Relaxed structures from a DFT study of gaseous Nb(SH)5; name: pentakis(sulfanyl)niobium

They can include metastable forms and fragments. An ion may have rearranged or come apart. Learned potentials proposed many of the starting structures.

The neutral form of Nb(SH)5 (5 H, 1 Nb and 5 S atoms, singlet), relaxed in ωB97X-D3(BJ):
11
pbc="F F F"
Nb -0.069 0.175 0.002
S -0.323 0.548 -2.296
H 0.578 1.54 -2.371
S -1.797 -1.437 -0.203
H -2.696 -0.511 -0.582
S 2.165 0.962 0.158
H 2.816 -0.036 -0.454
S 0.997 -1.702 1.031
H 0.041 -2.642 1.025
S -0.976 1.893 1.277
H -0.737 1.211 2.412

The cation of Nb(SH)5 (5 H, 1 Nb and 5 S atoms, charge +1, doublet), relaxed in ωB97X-D3(BJ):
11
pbc="F F F"
Nb -0.173 -0.44 -0.11
S 0.884 -0.538 -2.166
H 2.05 0.07 -1.897
S -2.272 -1.344 -0.395
H -2.528 -0.749 -1.577
S 1.205 1.592 0.92
H 1.539 2.431 -0.079
S 0.877 -1.699 1.506
H 0.409 -2.905 1.136
S -0.835 1.876 0.682
H -1.156 1.706 1.979

The anion of Nb(SH)5 (5 H, 1 Nb and 5 S atoms, charge -1, doublet), relaxed in ωB97X-D3(BJ):
11
pbc="F F F"
Nb -0.065 0.097 -0.038
S -0.966 1.23 -1.978
H 0.046 2.06 -2.27
S -1.659 -1.656 -0.456
H -2.41 -1.086 -1.41
S 2.097 0.471 -1.026
H 2.884 -0.202 -0.175
S 1.027 -1.505 1.442
H -0.019 -2.262 1.805
S -0.751 1.758 1.543
H -0.184 1.096 2.562
